Relaxed crystal structures

KAgSn (I4/mmm), relaxed in r2SCAN+rVV10:
{"group": "I4/mmm", "cell": {"a": 4.814, "c": 15.621}, "sites": [["K", "4e", 0, 0, 0.1685], ["Ag", "4c", 0, 0.5, 0], ["Sn", "4e", 0, 0, 0.4038]]}

LaAg3Sn2 (C2/m), relaxed in r2SCAN+rVV10:
{"group": "C2/m", "cell": {"a": 17.3, "b": 4.645, "c": 7.244, "beta": 110.52}, "sites": [["La", "4i", 0.1254, 0, 0.1775], ["Ag", "4i", 0.0687, 0, 0.6786], ["Ag", "4i", 0.3074, 0, 0.0899], ["Ag", "4i", 0.365, 0, 0.4979], ["Sn", "4i", 0.2296, 0, 0.6868], ["Sn", "4i", 0.4837, 0, 0.188]]}

LaAg3Sn2 (P6/mmm), relaxed in r2SCAN+rVV10:
{"group": "P6/mmm", "cell": {"a": 5.968, "c": 4.49}, "sites": [["La", "1a", 0, 0, 0], ["Sn", "2c", "1/3", "2/3", 0], ["Ag", "3g", 0.5, 0, 0.5]]}

Ag2CdIn2Sn (R3m), relaxed in r2SCAN+rVV10:
{"group": "R3m", "cell": {"a": 4.629, "c": 22.825}, "sites": [["Ag", "3a", 0, 0, 0], ["Ag", "3a", 0, 0, 0.4982], ["Cd", "3a", 0, 0, 0.6234], ["In", "3a", 0, 0, 0.3709], ["In", "3a", 0, 0, 0.8776], ["Sn", "3a", 0, 0, 0.1243]]}

Ag2CdIn2Sn (Fmm2), relaxed in r2SCAN+rVV10:
{"group": "Fmm2", "cell": {"a": 9.661, "b": 5.582, "c": 9.691}, "sites": [["Ag", "8b", 0.25, 0.25, 0.25], ["Cd", "4a", 0, 0, 0.1635], ["Sn", "4a", 0, 0, 0.8549], ["In", "8d", 0.3453, 0, 0.0018]]}

Ag3Sn2 (Cmce), relaxed in r2SCAN+rVV10:
{"group": "Cmce", "cell": {"a": 5.557, "b": 10.34, "c": 7.361}, "sites": [["Ag", "4a", 0, 0, 0], ["Ag", "8e", 0.25, 0.1455, 0.25], ["Sn", "8f", 0, 0.1242, 0.6259]]}

Ag3Sn2 (Pnma), relaxed in r2SCAN+rVV10:
{"group": "Pnma", "cell": {"a": 7.997, "b": 5.758, "c": 9.033}, "sites": [["Ag", "8d", 0.2118, -0.0004, 0.1399], ["Ag", "4c", 0.8928, 0.25, 0.1331], ["Sn", "4c", 0.5374, 0.25, 0.0705], ["Sn", "4c", 0.6103, 0.25, 0.633]]}

Mg2Ag5Sn (Pbam), relaxed in r2SCAN+rVV10:
{"group": "Pbam", "cell": {"a": 5.87, "b": 11.711, "c": 4.209}, "sites": [["Mg", "4g", 0.234, 0.1313, 0], ["Ag", "2b", 0, 0, 0.5], ["Ag", "4g", 0.2474, 0.8734, 0], ["Ag", "4h", 0.0078, 0.7489, 0.5], ["Sn", "2d", 0, 0.5, 0.5]]}

Mg2Ag5Sn (P4/mmm), relaxed in r2SCAN+rVV10:
{"group": "P4/mmm", "cell": {"a": 4.304, "c": 7.793}, "sites": [["Sn", "1a", 0, 0, 0], ["Mg", "1b", 0, 0, 0.5], ["Mg", "1c", 0.5, 0.5, 0], ["Ag", "1d", 0.5, 0.5, 0.5], ["Ag", "4i", 0, 0.5, 0.257]]}

KAgSn (Pnma), relaxed in r2SCAN+rVV10:
{"group": "Pnma", "cell": {"a": 7.996, "b": 4.765, "c": 8.464}, "sites": [["K", "4c", -0.026, 0.25, 0.6497], ["Ag", "4c", 0.2041, 0.25, 0.1517], ["Sn", "4c", 0.3688, 0.25, 0.4508]]}
